Relaxed crystal structures

NaRuO3 (R-3), relaxed in r2SCAN:
{"group": "R-3", "cell": {"a": 5.243, "c": 15.451}, "sites": [["Na", "6c", 0, 0, 0.3607], ["Ru", "6c", 0, 0, 0.1624], ["O", "18f", 0.3257, 0.0464, 0.2354]]}

MgTcO3 (R-3), relaxed in r2SCAN:
{"group": "R-3", "cell": {"a": 5.093, "c": 14.267}, "sites": [["Mg", "6c", 0, 0, 0.3553], ["Tc", "6c", 0, 0, 0.1562], ["O", "18f", 0.3109, 0.0074, 0.2481]]}

AlMoO3 (R-3), relaxed in r2SCAN:
{"group": "R-3", "cell": {"a": 4.776, "c": 14.786}, "sites": [["Al", "6c", 0, 0, 0.3456], ["Mo", "6c", 0, 0, 0.1582], ["O", "18f", 0.3039, -0.0167, 0.2598]]}

ScMoO3 (P-1), relaxed in r2SCAN:
{"group": "P-1", "cell": {"a": 5.133, "b": 5.167, "c": 5.61, "alpha": 66.21, "beta": 64.44, "gamma": 62.92}, "sites": [["Sc", "2i", 0.1383, 0.1505, 0.0711], ["Mo", "2i", 0.3671, 0.3591, 0.4729], ["O", "2i", 0.0608, 0.4591, 0.2495], ["O", "2i", 0.2491, 0.9593, 0.7361], ["O", "2i", 0.4423, 0.7609, 0.2245]]}

KRuO3 (R-3), relaxed in HSE06:
{"group": "R-3", "cell": {"a": 5.287, "c": 18.002}, "sites": [["K", "6c", 0, 0, 0.3592], ["Ru", "6c", 0, 0, 0.1649], ["O", "18f", 0.3299, 0.0579, 0.2255]]}

GeTcO3 (R-3), relaxed in r2SCAN:
{"group": "R-3", "cell": {"a": 4.867, "c": 21.006}, "sites": [["Ge", "6c", 0, 0, 0.3941], ["Tc", "6c", 0, 0, 0.1668], ["O", "18f", 0.3339, -0.0055, 0.2221]]}

InMoO3 (P-1), relaxed in r2SCAN:
{"group": "P-1", "cell": {"a": 5.148, "b": 5.175, "c": 5.772, "alpha": 66.69, "beta": 65.79, "gamma": 63.9}, "sites": [["In", "2i", 0.1399, 0.1473, 0.0754], ["Mo", "2i", 0.3627, 0.361, 0.4748], ["O", "2i", 0.0543, 0.4664, 0.2568], ["O", "2i", 0.2662, 0.948, 0.7288], ["O", "2i", 0.455, 0.748, 0.2248]]}

LiOsO3 (R-3), relaxed in r2SCAN:
{"group": "R-3", "cell": {"a": 5.165, "c": 14.046}, "sites": [["Li", "6c", 0, 0, 0.3678], ["Os", "6c", 0, 0, 0.1609], ["O", "18f", 0.3226, 0.0257, 0.2421]]}

TlOsO3 (R-3), relaxed in r2SCAN:
{"group": "R-3", "cell": {"a": 5.32, "c": 21.134}, "sites": [["Tl", "6c", 0, 0, 0.3807], ["Os", "6c", 0, 0, 0.1667], ["O", "18f", 0.3334, 0.0482, 0.2159]]}

TlOsO3 (R-3), relaxed in r2SCAN:
{"group": "R-3", "cell": {"a": 5.227, "c": 22.462}, "sites": [["Tl", "6c", 0, 0, 0.3824], ["Os", "6c", 0, 0, 0.1667], ["O", "18f", 0.3334, 0.0374, 0.2145]]}

TlOsO3 (P1), relaxed in r2SCAN:
{"group": "P1", "cell": {"a": 7.343, "b": 7.341, "c": 12.705, "alpha": 73.06, "beta": 73.16, "gamma": 59.97}, "sites": [["Tl", "1a", 0, 0, 0], ["Tl", "1a", -0.0811, 0.0978, 0.4901], ["Tl", "1a", 0.2307, 0.7891, 0.7734], ["Tl", "1a", 0.4945, 0.5298, 1.0042], ["Tl", "1a", 0.4124, 0.6463, 0.5191], ["Tl", "1a", 0.4858, 0.0765, 0.5004], ["Tl", "1a", 0.7303, 0.2991, 0.2469], ["Tl", "1a", 0.9563, 0.5113, 0.0131], ["Os", "1a", 0.2344, 0.2967, 0.7527], ["Os", "1a", 0.2325, 0.2953, 0.2534], ["Os", "1a", 0.2331, 0.7952, 0.2536], ["Os", "1a", 0.4827, 0.0447, 0.0029], ["Os", "1a", 0.7355, 0.2953, 0.7519], ["Os", "1a", 0.7356, 0.7964, 0.7521], ["Os", "1a", 0.7318, 0.7944, 0.2547], ["Os", "1a", 0.9812, 0.5482, 0.5032], ["O", "1a", 0.0153, 0.2066, 0.78], ["O", "1a", 0.0128, 0.5745, 0.784], ["O", "1a", 0.127, 0.0807, 0.288], ["O", "1a", 0.1392, 0.7106, 0.414], ["O", "1a", 0.1381, 0.3213, 0.4122], ["O", "1a", 0.2182, 0.3939, 0.5909], ["O", "1a", 0.2724, 0.1981, 0.9065], ["O", "1a", 0.3165, 0.5162, 0.2272], ["O", "1a", 0.3223, 0.2695, 0.0949], ["O", "1a", 0.3328, 0.8898, 0.101], ["O", "1a", 0.454, 0.3869, 0.7228], ["O", "1a", 0.4471, 0.0097, 0.7154], ["O", "1a", 0.513, 0.6946, 0.2917], ["O", "1a", 0.5104, 0.0736, 0.2797], ["O", "1a", 0.6287, 0.5808, 0.7886], ["O", "1a", 0.6478, 0.2035, 0.9139], ["O", "1a", 0.6399, 0.8323, 0.9069], ["O", "1a", 0.7138, 0.8796, 0.0935], ["O", "1a", 0.7708, 0.7, 0.4076], ["O", "1a", 0.8248, 0.0172, 0.7205], ["O", "1a", 0.8261, 0.3957, 0.5984], ["O", "1a", 0.8301, 0.7625, 0.5978], ["O", "1a", 0.9511, 0.8889, 0.2213], ["O", "1a", 0.9468, 0.5096, 0.2198]]}

TlOsO3 (P63/mmc), relaxed in r2SCAN:
{"group": "P6_3/mmc", "cell": {"a": 5.809, "c": 9.561}, "sites": [["Tl", "2a", 0, 0, 0], ["Tl", "2c", "1/3", "2/3", 0.25], ["Os", "4f", "1/3", "2/3", 0.6057], ["O", "6g", 0.5, 0, 0], ["O", "6h", 0.8067, 0.6134, 0.25]]}

TlOsO3 (P-31c), relaxed in r2SCAN:
{"group": "P-31c", "cell": {"a": 5.32, "c": 14.096}, "sites": [["Tl", "4f", "1/3", "2/3", 0.4289], ["Os", "2a", 0, 0, 0.25], ["Os", "2d", "2/3", "1/3", 0.25], ["O", "12i", 0.3333, 0.0482, 0.3239]]}
